Relaxed structures from a DFT study of these cases:
- the reaction O-H* + Hf(NMe2)4 → O-Hf(NMe2)3* + HNMe2 (Hf(NMe2)4 = tetrakis(dimethylamido)hafnium) at a full inhibitor layer of (dimethylamino)trimethylsilane (bound by SiMe3(NMe2) + H* → SiC3H9* + C2H7N; 2.0 per nm²), less one molecule per cell, on β-Si3N4(0001) with 6.0 OH and 6.0 NH per nm²
- the reaction N-H* + Hf(NMe2)4 → N-Hf(NMe2)3* + HNMe2 (Hf(NMe2)4 = tetrakis(dimethylamido)hafnium) at a full inhibitor layer of (dimethylamino)trimethylsilane (bound by SiMe3(NMe2) + H* → SiC3H9* + C2H7N; 2.0 per nm²), less one molecule per cell, on β-Si3N4(0001) with 6.0 OH and 6.0 NH per nm²
- tetrakis(dimethylamido)hafnium adsorbed on a full inhibitor layer of (dimethylamino)trimethylsilane (bound by SiMe3(NMe2) + H* → SiC3H9* + C2H7N; 2.0 per nm²), less one molecule per cell, on β-Si3N4(0001) with 6.0 OH and 6.0 NH per nm²
- the reaction O-[C3H9Si]* + Hf(NMe2)4 → O-Hf(NMe2)3* + [C3H9Si]NMe2 (Hf(NMe2)4 = tetrakis(dimethylamido)hafnium) at a full inhibitor layer of (dimethylamino)trimethylsilane (bound by SiMe3(NMe2) + H* → SiC3H9* + C2H7N; 2.0 per nm²), less one molecule per cell, on β-Si3N4(0001) with 6.0 OH and 6.0 NH per nm²
- the reaction O-[C3H9Si]* + Hf(NMe2)4 → O-Hf(NMe2)3* + [C3H9Si]NMe2 (Hf(NMe2)4 = tetrakis(dimethylamido)hafnium) at a full inhibitor layer of (dimethylamino)trimethylsilane (bound by SiMe3(NMe2) + H* → SiC3H9* + C2H7N; 2.0 per nm²) on β-Si3N4(0001) with 6.0 OH and 6.0 NH per nm²
- the reaction O-H* + Hf(NMe2)4 → O-Hf(NMe2)3* + HNMe2 (Hf(NMe2)4 = tetrakis(dimethylamido)hafnium) at a full inhibitor layer of (dimethylamino)trimethylsilane (bound by SiMe3(NMe2) + H* → SiC3H9* + C2H7N; 2.0 per nm²) on β-Si3N4(0001) with 6.0 OH and 6.0 NH per nm²
- tetrakis(dimethylamido)hafnium adsorbed on a full inhibitor layer of (dimethylamino)trimethylsilane (bound by SiMe3(NMe2) + H* → SiC3H9* + C2H7N; 2.0 per nm²) on β-Si3N4(0001) with 6.0 OH and 6.0 NH per nm²
- the reaction N-H* + Hf(NMe2)4 → N-Hf(NMe2)3* + HNMe2 (Hf(NMe2)4 = tetrakis(dimethylamido)hafnium) at a full inhibitor layer of (dimethylamino)trimethylsilane (bound by SiMe3(NMe2) + H* → SiC3H9* + C2H7N; 2.0 per nm²) on β-Si3N4(0001) with 6.0 OH and 6.0 NH per nm²

They can include metastable forms and reference structures, such as a clean host or a free molecule. Learned potentials proposed many of the starting structures, and made any amorphous part.

A slab (C17H84HfN64O9Si48), relaxed in r2SCAN+rVV10 with the first 60 atoms held:
223
Lattice="13.1581 0 0 -6.5791 11.3953 0 0 0 30" pbc="T T F"
H 10.907 0.976 6
H 6.859 1.361 6
H 1.971 1.461 6
H 4.328 4.775 6
H 0.28 5.159 6
H 8.55 5.26 6
H -2.251 8.573 6
H 6.859 8.958 6
H 1.971 9.058 6
H 4.546 1.866 6.36
H -0.657 2.727 6.36
H 9.269 3.005 6.359
H -2.033 5.664 6.36
H 5.922 6.525 6.36
H 2.689 6.803 6.359
H 4.546 9.463 6.36
H -0.657 10.323 6.36
H -3.89 10.602 6.359
N 8.772 0 7.197
Si 10.487 0.212 7.197
Si 7.731 1.379 7.197
Si 1.52 2.207 7.197
N -0.203 2.392 7.197
N 4.609 2.426 7.197
N 8.752 2.779 7.197
N 2.193 3.798 7.197
Si 3.908 4.011 7.197
Si 1.152 5.177 7.197
Si 8.099 6.006 7.197
N -1.97 6.225 7.197
N 6.376 6.191 7.197
N 2.173 6.577 7.197
N -4.386 7.597 7.197
Si -2.672 7.809 7.197
Si 7.731 8.975 7.197
Si 1.52 9.804 7.197
N -0.203 9.989 7.197
N 4.609 10.023 7.197
N -4.406 10.375 7.197
N 4.386 0 8.649
N 10.985 1.02 8.649
N 1.97 1.372 8.649
N 6.783 1.406 8.649
Si 5.059 1.591 8.649
Si -1.152 2.42 8.649
Si 9.251 3.586 8.649
N -2.193 3.799 8.649
N 4.406 4.818 8.649
N 0.203 5.205 8.649
N 8.549 5.171 8.649
Si -1.52 5.389 8.649
Si 5.427 6.218 8.649
Si 2.672 7.384 8.649
N 4.386 7.597 8.649
N -2.173 8.617 8.649
N 1.97 8.969 8.649
N 6.782 9.003 8.649
Si 5.059 9.188 8.649
Si -1.152 10.017 8.649
Si -3.908 11.183 8.649
N 8.766 0.005 10.121
Si 10.486 0.202 10.105
Si 7.724 1.386 10.144
Si 1.512 2.209 10.087
N -0.213 2.38 10.089
N 4.637 2.419 10.125
N 8.752 2.785 10.1
N 2.195 3.797 10.109
Si 3.915 4.004 10.108
Si 1.166 5.185 10.078
Si 8.086 6.004 10.091
N -1.97 6.212 10.092
N 6.359 6.191 10.099
N 2.182 6.588 10.082
N -4.386 7.597 10.127
Si -2.666 7.803 10.114
Si 7.74 8.987 10.093
Si 1.512 9.813 10.084
N -0.218 9.989 10.106
N 4.62 10.013 10.1
N -4.381 10.379 10.093
N 2.002 1.38 11.518
N 0.209 5.212 11.506
N 8.543 5.164 11.525
Si -1.507 5.349 11.525
Si 2.673 7.407 11.524
N 2.006 8.996 11.508
N 6.799 9.026 11.542
Si -3.878 11.199 11.539
N 10.989 0.99 11.564
N 6.822 1.408 11.649
Si 5.105 1.615 11.612
Si -1.149 2.384 11.553
Si 9.245 3.58 11.56
N 10.967 3.769 11.638
N 4.349 4.847 11.556
Si 5.409 6.207 11.558
N -2.168 8.59 11.6
Si 5.077 9.191 11.565
Si -1.143 10 11.582
N 4.411 0.008 11.662
N 4.387 7.604 11.665
N -0.106 2.403 12.891
N -2.028 6.176 12.941
N 6.424 6.178 12.924
N 2.148 6.518 12.91
N -0.123 9.939 12.949
N -4.376 10.303 12.934
Si 10.5 0.235 13.049
Si 1.575 2.202 12.977
N 4.677 2.546 13.006
N 8.79 2.728 12.992
Si 3.902 4.062 13.047
Si 1.132 5.12 12.96
Si 8.106 5.995 12.978
Si -2.672 7.757 13.04
Si 7.738 8.93 12.994
Si 1.575 9.818 12.978
N 4.587 10.041 12.993
N 2.205 3.787 13.137
N 8.778 7.57 13.146
N 8.794 0.002 13.187
Si 7.716 1.377 13.194
H 2.948 6.412 13.526
H 9.583 2.672 13.629
H -2.534 5.537 13.553
H 4.07 9.408 13.606
H -3.595 10.22 13.576
H -0.524 2.825 13.71
H 5.312 2.313 13.775
H 5.991 6.556 13.758
H -0.606 9.691 13.805
H -0.654 5.717 14.015
H 1.93 7.937 13.958
H 1.885 0.363 14.063
H 8.444 4.176 14.114
H 4.706 0.168 14.217
O 0.106 5.132 14.221
O 2.111 8.873 14.203
H 6.007 9.54 14.152
O 11.045 1.094 14.317
O 2.062 1.307 14.256
O 8.636 5.127 14.252
O 6.779 8.963 14.308
O 4.239 4.979 14.365
O -2.16 8.418 14.457
O 6.884 1.527 14.587
C -2.091 11.293 15.245
H -3.005 10.702 15.295
H 3.917 1.801 15.466
H 0.921 10.503 15.492
H 1.704 7 15.615
H 4.457 7.887 15.556
H -1.281 10.672 15.625
H 0.795 2.137 15.738
H -2.945 5.45 15.682
H -0.397 3.446 15.758
H 6.504 4.574 15.76
Si 11.586 1.243 15.883
Si 3.815 5.564 15.873
H 5.931 6.983 15.899
Si -2.384 7.883 16.046
H 2.587 10.755 15.985
N 4.344 1.104 16.077
C -0.169 2.445 16.132
H -1.224 5.682 16.093
H 8.304 7.905 16.083
H 6.449 10.62 16.112
H 1.338 5.366 16.169
C 2.077 6.164 16.197
C 4.876 7.068 16.153
C -2.24 6.039 16.266
H 10.001 3.015 16.394
H 4.762 10.2 16.403
C 1.583 10.506 16.354
H 7.927 5.277 16.513
C -4.066 8.407 16.648
H -4.263 9.479 16.583
C 5.516 10.976 16.554
H 2.372 0.665 16.699
C 7.025 4.69 16.715
H -0.051 8.144 16.716
H 1.627 9.484 16.746
H 9.289 1.463 16.818
Hf 6.535 1.616 16.793
C 10.217 2.031 16.821
H 3.038 3.5 16.817
C 3.358 0.822 17.144
H 4.789 3.576 17.126
C 3.871 4.159 17.079
C -0.998 8.522 17.109
H -0.078 2.535 17.221
H 2.149 6.516 17.235
H 4.811 7.386 17.198
H -0.898 9.598 17.236
N 7.34 3.414 17.309
H -2.466 5.854 17.322
N 7.688 0.039 17.352
H 6.389 5.286 17.388
H 5.679 11.064 17.633
H -4.171 8.118 17.699
H -2.918 11.314 17.667
H 3.325 1.637 17.86
H 10.512 2.191 17.861
H 3.673 4.524 18.089
H -1.125 8.085 18.104
H 9.092 4.104 18.256
C 8.131 3.635 18.503
H 2.886 11.278 18.477
C 1.796 11.205 18.605
N 5.757 1.516 18.749
H -0.89 10.807 18.891
H 8.333 2.7 19.025
H 1.584 10.196 18.987
H 5.622 3.58 19.155
H 7.616 4.309 19.204
H 8.067 0.534 19.357
C 5.434 0.3 19.468
C 5.381 2.622 19.605
H 4.366 0.244 19.735
H 4.299 2.618 19.829
H 5.984 0.245 20.422
H 5.894 2.563 20.579

A slab (C15H77HfN63O9Si48), relaxed in r2SCAN+rVV10 with the first 60 atoms held:
213
Lattice="13.1581 0 0 -6.5791 11.3953 0 0 0 30" pbc="T T F"
H 10.907 0.976 6
H 6.859 1.361 6
H 1.971 1.461 6
H 4.328 4.775 6
H 0.28 5.159 6
H 8.55 5.26 6
H -2.251 8.573 6
H 6.859 8.958 6
H 1.971 9.058 6
H 4.546 1.866 6.36
H -0.657 2.727 6.36
H 9.269 3.005 6.359
H -2.033 5.664 6.36
H 5.922 6.525 6.36
H 2.689 6.803 6.359
H 4.546 9.463 6.36
H -0.657 10.323 6.36
H -3.89 10.602 6.359
N 8.772 0 7.197
Si 10.487 0.212 7.197
Si 7.731 1.379 7.197
Si 1.52 2.207 7.197
N -0.203 2.392 7.197
N 4.609 2.426 7.197
N 8.752 2.779 7.197
N 2.193 3.798 7.197
Si 3.908 4.011 7.197
Si 1.152 5.177 7.197
Si 8.099 6.006 7.197
N -1.97 6.225 7.197
N 6.376 6.191 7.197
N 2.173 6.577 7.197
N -4.386 7.597 7.197
Si -2.672 7.809 7.197
Si 7.731 8.975 7.197
Si 1.52 9.804 7.197
N -0.203 9.989 7.197
N 4.609 10.023 7.197
N -4.406 10.375 7.197
N 4.386 0 8.649
N 10.985 1.02 8.649
N 1.97 1.372 8.649
N 6.783 1.406 8.649
Si 5.059 1.591 8.649
Si -1.152 2.42 8.649
Si 9.251 3.586 8.649
N -2.193 3.799 8.649
N 4.406 4.818 8.649
N 0.203 5.205 8.649
N 8.549 5.171 8.649
Si -1.52 5.389 8.649
Si 5.427 6.218 8.649
Si 2.672 7.384 8.649
N 4.386 7.597 8.649
N -2.173 8.617 8.649
N 1.97 8.969 8.649
N 6.782 9.003 8.649
Si 5.059 9.188 8.649
Si -1.152 10.017 8.649
Si -3.908 11.183 8.649
N 8.771 0.004 10.119
Si 10.491 0.201 10.108
Si 7.731 1.385 10.121
Si 1.507 2.209 10.086
N -0.218 2.388 10.089
N 4.637 2.416 10.116
N 8.756 2.785 10.099
N 2.194 3.796 10.112
Si 3.915 3.998 10.106
Si 1.165 5.187 10.084
Si 8.085 6.005 10.094
N -1.97 6.212 10.093
N 6.359 6.191 10.098
N 2.184 6.589 10.088
N -4.386 7.596 10.124
Si -2.667 7.802 10.11
Si 7.742 8.988 10.093
Si 1.51 9.811 10.088
N -0.22 9.992 10.107
N 4.621 10.012 10.104
N -4.381 10.381 10.096
N 1.973 1.375 11.517
N 0.212 5.223 11.518
N 8.54 5.167 11.535
Si -1.507 5.359 11.533
Si 2.673 7.409 11.535
N 1.99 8.992 11.522
N 6.805 9.03 11.542
N 10.996 0.991 11.571
N 6.815 1.402 11.606
Si 5.095 1.606 11.599
Si -1.154 2.395 11.553
Si 9.24 3.588 11.559
N 10.96 3.778 11.645
N 4.375 4.822 11.556
Si 5.41 6.203 11.558
N -2.171 8.594 11.586
Si 5.085 9.187 11.567
Si -1.155 10.006 11.578
Si -3.893 11.201 11.552
N 4.398 0.009 11.673
N 4.388 7.604 11.66
N -0.123 2.423 12.896
N -2.024 6.195 12.946
N 6.424 6.195 12.918
N 2.161 6.536 12.928
N -0.136 9.976 12.943
Si 1.561 2.221 12.97
N 4.62 2.515 12.977
N 8.764 2.723 12.985
Si 3.897 4.054 13.041
Si 1.14 5.148 12.976
Si 8.099 5.999 12.99
Si -2.677 7.777 13.031
Si 7.737 8.925 13
Si 1.555 9.814 12.988
N 4.603 10.039 13.002
N -4.38 10.304 12.953
Si 10.519 0.232 13.058
Si 7.732 1.336 13.098
N 2.194 3.805 13.148
N 8.778 7.569 13.141
N 2.238 11.38 13.157
H 9.555 2.654 13.623
H -2.516 5.559 13.571
H 2.941 6.444 13.572
H 4.091 9.407 13.62
H -3.61 10.234 13.614
H -0.527 2.888 13.699
H 4.514 1.938 13.804
H 5.984 6.546 13.759
H -0.628 9.898 13.826
H -0.629 5.786 14.042
H 1.876 0.386 14.078
H 8.406 4.19 14.139
H 1.834 7.974 14.069
H 6.015 9.545 14.148
O 2.053 1.332 14.242
O 0.13 5.201 14.25
O 4.287 4.977 14.328
O 8.586 5.139 14.294
O 2.032 8.913 14.266
O 6.763 8.938 14.302
O 11.001 1.094 14.359
O -2.187 8.48 14.427
O 6.915 1.345 14.506
H 4.318 0.074 15.242
H 0.764 2.417 15.605
H -0.546 3.605 15.73
H -2.805 5.461 15.673
H 5.188 7.56 15.805
Si 11.677 1.28 15.878
Si 4.048 5.385 15.924
H 2.358 7.25 15.868
H 2.829 10.635 15.93
H -6.312 10.937 15.914
H 6.916 4.004 16.019
H 1.557 5.67 15.965
H 6.389 6.295 16.018
Si -2.408 7.937 16.011
C -0.204 2.622 16.054
H -1.115 5.799 16.148
H 3.149 1.016 16.173
H 8.342 7.513 16.218
H -4.565 9.242 16.214
C 3.935 0.26 16.254
C -2.155 6.104 16.265
C 2.432 6.243 16.275
C 5.391 6.615 16.319
H 5.294 10.188 16.275
C 5.895 11.085 16.428
Hf 6.872 1.044 16.487
C -4.148 8.302 16.57
H -3.109 10.725 16.605
H 9.991 2.869 16.674
H 3.028 3.345 16.74
H -0.101 8.44 16.652
H 4.777 3.122 16.778
C 3.98 3.844 16.949
H 2.396 9.205 16.858
C 2.548 10.289 16.927
C 10.37 1.906 17.032
C 7.305 4.005 17.041
H 8.303 4.47 17.008
C -1.086 8.721 17.039
N 4.992 0.691 17.137
H -0.049 2.694 17.138
H -1.116 9.808 17.105
H 9.52 1.258 17.226
H -2.422 5.931 17.315
H 2.39 6.345 17.366
H 5.421 6.838 17.389
N 1.357 10.958 17.397
H 6.114 11.153 17.498
N 7.347 2.671 17.59
H 6.659 4.66 17.641
H 3.394 10.467 17.607
H -4.187 8.309 17.664
H 10.847 2.102 17.997
H 3.989 4.095 18.013
H -1.161 8.323 18.055
C 4.493 0.902 18.476
H 3.611 1.558 18.473
C 1.036 10.495 18.733
H 0.944 9.401 18.764
H -2.387 11.347 18.944
C 7.803 2.689 18.959
H 8.788 3.171 19.047
H 5.25 1.37 19.109
H 0.092 10.913 19.088
H 7.894 1.678 19.36
H 1.824 10.776 19.449
H 7.108 3.251 19.602

A slab (C9H60N60O9Si48), relaxed in r2SCAN+rVV10 with the first 60 atoms held:
186
Lattice="13.1581 0 0 -6.5791 11.3953 0 0 0 25" pbc="T T F"
H 10.907 0.976 6
H 6.859 1.361 6
H 1.971 1.461 6
H 4.328 4.775 6
H 0.28 5.159 6
H 8.55 5.26 6
H -2.251 8.573 6
H 6.859 8.958 6
H 1.971 9.058 6
H 4.546 1.866 6.36
H -0.657 2.727 6.36
H 9.269 3.005 6.359
H -2.033 5.664 6.36
H 5.922 6.525 6.36
H 2.689 6.803 6.359
H 4.546 9.463 6.36
H -0.657 10.323 6.36
H -3.89 10.602 6.359
N 8.772 0 7.197
Si 10.487 0.212 7.197
Si 7.731 1.379 7.197
Si 1.52 2.207 7.197
N -0.203 2.392 7.197
N 4.609 2.426 7.197
N 8.752 2.779 7.197
N 2.193 3.798 7.197
Si 3.908 4.011 7.197
Si 1.152 5.177 7.197
Si 8.099 6.006 7.197
N -1.97 6.225 7.197
N 6.376 6.191 7.197
N 2.173 6.577 7.197
N -4.386 7.597 7.197
Si -2.672 7.809 7.197
Si 7.731 8.975 7.197
Si 1.52 9.804 7.197
N -0.203 9.989 7.197
N 4.609 10.023 7.197
N -4.406 10.375 7.197
N 4.386 0 8.649
N 10.985 1.02 8.649
N 1.97 1.372 8.649
N 6.783 1.406 8.649
Si 5.059 1.591 8.649
Si -1.152 2.42 8.649
Si 9.251 3.586 8.649
N -2.193 3.799 8.649
N 4.406 4.818 8.649
N 0.203 5.205 8.649
N 8.549 5.171 8.649
Si -1.52 5.389 8.649
Si 5.427 6.218 8.649
Si 2.672 7.384 8.649
N 4.386 7.597 8.649
N -2.173 8.617 8.649
N 1.97 8.969 8.649
N 6.782 9.003 8.649
Si 5.059 9.188 8.649
Si -1.152 10.017 8.649
Si -3.908 11.183 8.649
N 8.77 0.002 10.119
Si 10.491 0.2 10.102
Si 7.738 1.391 10.098
Si 1.509 2.209 10.095
N -0.219 2.39 10.098
N 4.618 2.411 10.104
N 8.765 2.789 10.096
N 2.191 3.799 10.12
Si 3.911 3.999 10.102
Si 1.159 5.189 10.098
Si 8.088 6.008 10.095
N -1.961 6.21 10.103
N 6.36 6.191 10.099
N 2.183 6.589 10.097
N 8.769 7.599 10.119
Si -2.669 7.797 10.102
Si 7.737 8.988 10.1
Si 1.509 9.806 10.096
N -0.219 9.986 10.099
N 4.617 10.007 10.104
N -4.393 10.386 10.096
N 1.977 1.383 11.536
N 6.798 1.429 11.55
N 0.219 5.227 11.548
N 8.555 5.181 11.536
N 1.971 8.979 11.54
N 10.981 1.001 11.555
Si 5.079 1.586 11.569
Si -1.156 2.4 11.565
Si 9.249 3.6 11.555
N 4.402 4.799 11.557
Si -1.501 5.381 11.567
Si 5.421 6.199 11.567
Si 2.668 7.398 11.558
N -2.173 8.595 11.557
N 6.798 9.027 11.552
Si 5.077 9.182 11.57
Si -1.156 9.996 11.566
Si -3.906 11.198 11.554
N -2.191 3.793 11.665
N 4.387 7.593 11.668
N -2.188 11.392 11.665
N -0.133 2.392 12.921
N 6.445 6.189 12.924
N -0.136 9.994 12.927
Si 10.483 0.232 13.024
Si 7.726 1.341 13.016
Si 1.546 2.211 13.001
N 4.582 2.449 12.989
N 8.752 2.726 12.959
Si 3.903 4.031 13.026
Si 1.144 5.135 13.017
Si 8.124 6.011 13.001
N -2 6.243 12.987
N 2.168 6.523 12.96
Si -2.677 7.824 13.024
Si 7.729 8.94 13.018
Si 1.544 9.81 13.004
N 4.582 10.046 12.99
N -4.398 10.323 12.957
N -4.377 7.589 13.145
N 2.203 3.789 13.157
N 2.204 11.388 13.156
H 4.091 1.822 13.628
H 9.53 2.645 13.611
H -2.5 5.615 13.618
H 2.94 6.45 13.619
H 4.091 9.42 13.63
H -3.614 10.238 13.601
H -0.583 2.713 13.768
H 5.989 6.485 13.777
H -0.581 10.359 13.759
H 1.873 0.409 14.169
H 6.002 1.956 14.181
H 8.446 4.218 14.191
H -0.58 5.755 14.172
H 1.848 8.023 14.214
H 6.013 9.568 14.186
O 10.952 1.129 14.292
O 2.064 1.357 14.302
O 6.753 1.35 14.328
O 4.374 4.924 14.296
O 0.165 5.145 14.325
O 8.651 5.164 14.305
O -2.218 8.707 14.301
O 2.062 8.967 14.314
O 6.769 8.972 14.34
H -1.371 11.119 15.942
Si 10.959 1.139 15.956
Si 4.37 4.933 15.962
Si -2.199 8.772 15.963
H -3.137 11.077 16.04
H 0.241 1.555 16.127
H -0.649 3.077 16.091
H 1.93 5.398 16.127
H 5.918 6.872 16.106
H 0.249 8.484 16.136
H 3.552 10.205 16.143
H 8.518 1.591 16.157
H 3.523 2.61 16.17
H 9.454 3.093 16.188
H 6.813 5.353 16.157
H 2.871 6.895 16.214
H 5.292 2.651 16.295
H -3.739 6.857 16.301
H -0.563 6.923 16.292
H -4.624 8.378 16.3
H 5.32 10.264 16.295
C -2.221 10.587 16.383
C -0.666 2.052 16.478
C 9.438 2.051 16.525
C 2.846 5.844 16.521
C 5.899 5.848 16.493
C 4.371 3.174 16.57
C -3.699 7.899 16.631
C -0.625 7.981 16.559
C 4.389 10.773 16.561
H -2.166 10.736 17.465
H -0.612 2.118 17.568
H 9.389 2.072 17.617
H 2.777 5.837 17.613
H 5.94 5.918 17.584
H -0.551 8.046 17.648
H 4.301 10.738 17.65
H 4.3 3.146 17.66
H -3.689 7.903 17.725

A slab (C17H84HfN64O9Si48), relaxed in r2SCAN+rVV10 with the first 60 atoms held:
223
Lattice="13.1581 0 0 -6.5791 11.3953 0 0 0 30" pbc="T T F"
H 10.907 0.976 6
H 6.859 1.361 6
H 1.971 1.461 6
H 4.328 4.775 6
H 0.28 5.159 6
H 8.55 5.26 6
H -2.251 8.573 6
H 6.859 8.958 6
H 1.971 9.058 6
H 4.546 1.866 6.36
H -0.657 2.727 6.36
H 9.269 3.005 6.359
H -2.033 5.664 6.36
H 5.922 6.525 6.36
H 2.689 6.803 6.359
H 4.546 9.463 6.36
H -0.657 10.323 6.36
H -3.89 10.602 6.359
N 8.772 0 7.197
Si 10.487 0.212 7.197
Si 7.731 1.379 7.197
Si 1.52 2.207 7.197
N -0.203 2.392 7.197
N 4.609 2.426 7.197
N 8.752 2.779 7.197
N 2.193 3.798 7.197
Si 3.908 4.011 7.197
Si 1.152 5.177 7.197
Si 8.099 6.006 7.197
N -1.97 6.225 7.197
N 6.376 6.191 7.197
N 2.173 6.577 7.197
N -4.386 7.597 7.197
Si -2.672 7.809 7.197
Si 7.731 8.975 7.197
Si 1.52 9.804 7.197
N -0.203 9.989 7.197
N 4.609 10.023 7.197
N -4.406 10.375 7.197
N 4.386 0 8.649
N 10.985 1.02 8.649
N 1.97 1.372 8.649
N 6.783 1.406 8.649
Si 5.059 1.591 8.649
Si -1.152 2.42 8.649
Si 9.251 3.586 8.649
N -2.193 3.799 8.649
N 4.406 4.818 8.649
N 0.203 5.205 8.649
N 8.549 5.171 8.649
Si -1.52 5.389 8.649
Si 5.427 6.218 8.649
Si 2.672 7.384 8.649
N 4.386 7.597 8.649
N -2.173 8.617 8.649
N 1.97 8.969 8.649
N 6.782 9.003 8.649
Si 5.059 9.188 8.649
Si -1.152 10.017 8.649
Si -3.908 11.183 8.649
N 8.773 0.004 10.119
Si 10.494 0.211 10.146
Si 7.742 1.389 10.089
Si 1.504 2.206 10.093
N -0.227 2.382 10.118
N 4.609 2.412 10.092
N 8.772 2.784 10.095
N 2.188 3.797 10.116
Si 3.908 3.998 10.093
Si 1.161 5.188 10.096
Si 8.088 6.003 10.093
N -1.961 6.205 10.106
N 6.363 6.189 10.094
N 2.189 6.585 10.09
N 8.769 7.595 10.117
Si -2.669 7.792 10.098
Si 7.737 8.986 10.095
Si 1.512 9.811 10.094
N -0.217 9.985 10.095
N 4.625 10.019 10.108
N -4.392 10.384 10.092
N 1.994 1.388 11.529
N 6.791 1.431 11.523
Si 5.075 1.576 11.542
N 4.404 4.803 11.541
N 8.554 5.166 11.531
Si 2.69 7.411 11.534
N 1.971 8.975 11.53
N 6.804 9.037 11.549
Si -3.902 11.198 11.544
N 10.958 0.987 11.647
Si -1.17 2.368 11.593
Si 9.252 3.583 11.561
N 0.223 5.215 11.555
Si -1.499 5.368 11.566
Si 5.423 6.207 11.556
N -2.175 8.589 11.553
Si 5.081 9.207 11.579
Si -1.155 9.988 11.558
N 10.97 3.783 11.671
N 4.403 7.608 11.651
N -2.186 11.384 11.653
N 6.446 6.202 12.912
N 2.228 6.518 12.922
N -0.15 9.962 12.924
Si 7.709 1.317 12.992
Si 1.539 2.204 12.996
N -0.154 2.31 12.97
N 4.552 2.436 12.954
N 8.742 2.711 12.972
Si 3.897 4.022 12.995
Si 1.172 5.169 13.006
Si 8.122 6.002 12.986
N -1.983 6.234 12.99
Si -2.671 7.81 13.011
Si 7.749 8.931 12.996
Si 1.534 9.795 12.999
N 4.583 10.04 13.015
N -4.384 10.321 12.954
N -4.367 7.574 13.126
N 2.17 11.369 13.149
Si 10.465 0.231 13.204
N 2.189 3.79 13.152
H 4.027 1.813 13.57
H 9.534 2.569 13.603
H -2.488 5.606 13.617
H 2.994 6.465 13.587
H 4.111 9.386 13.639
H -3.586 10.218 13.578
H -0.577 10.376 13.743
H -0.675 2.031 13.8
H 6.01 6.561 13.751
H 5.894 1.926 13.99
H 1.959 0.401 14.134
H 8.477 4.185 14.1
H -0.526 5.873 14.135
O 6.637 1.325 14.217
H 1.832 7.986 14.171
H 6.026 9.51 14.154
O 2.111 1.357 14.277
O 4.417 4.881 14.265
O 8.634 5.137 14.28
O 0.261 5.33 14.346
O -2.244 8.687 14.31
O 2.035 8.93 14.3
O 6.801 8.937 14.32
H -1.407 3.729 14.492
O 10.78 0.97 14.611
H -0.009 0.985 15.478
H 10.373 3.306 15.491
C -1.807 3.787 15.497
H 4.484 8.831 15.537
H -1.955 4.841 15.742
H 7.037 2.942 15.758
H 2.09 5.965 15.829
H 5.42 10.31 15.789
H -2.351 11.216 15.831
Si 4.39 4.971 15.915
H 3.373 7.157 15.975
Si -2.372 8.725 15.962
H 6.877 5.261 16.05
H 6.021 6.794 16.137
H 3.194 2.82 16.177
H -3.5 6.507 16.183
H 8.502 7.824 16.225
H 0.065 8.994 16.191
H -3.969 10.598 16.182
H 6.299 0.546 16.266
H 8.613 3.453 16.328
C 3.041 6.177 16.319
H -0.384 7.302 16.328
C 4.776 9.585 16.281
H 4.929 2.588 16.359
C -2.904 10.46 16.396
C 0.039 1.331 16.505
C 5.992 5.748 16.461
C 7.749 2.836 16.581
C 4.102 3.26 16.599
H 1.378 4.261 16.578
C -3.66 7.52 16.559
C -0.68 8.317 16.616
H 1.089 1.321 16.81
N 8.114 1.455 16.793
Si -0.688 3.042 16.781
H 2.212 8.695 16.769
Hf 10.011 0.846 16.942
N 3.635 10.235 16.865
H 5.379 9.055 17.039
C 6.958 0.648 17.13
H 12.704 0.566 17.12
C 0.636 4.188 17.37
H 2.855 6.264 17.391
H 0.682 11.047 17.448
H 7.289 3.271 17.484
C 2.765 9.275 17.51
H -2.754 10.675 17.457
H 9.973 4.297 17.574
H 0.276 5.199 17.569
H 6.075 5.75 17.552
H 3.997 3.276 17.688
H -3.666 7.481 17.653
H -0.622 8.39 17.706
H 6.381 1.105 17.948
N 11.287 2.694 18.069
H 3.344 8.57 18.126
H 2.052 9.778 18.16
H 1.142 3.805 18.259
C 10.431 3.837 18.444
N 9.635 0.476 18.977
H -2.138 4.603 18.964
H -0.626 1.334 19.134
H 9.641 3.5 19.117
H 4.552 10.406 19.213
H 8.074 1.859 19.256
C -1.213 2.235 19.307
H -0.549 3.016 19.697
C 8.647 1.118 19.813
C 3.779 10.916 19.791
H 11.192 2.009 20.057
H 7.936 0.386 20.234
H 3.11 10.147 20.21
H 10.845 -0.001 20.656
H 9.101 1.627 20.683
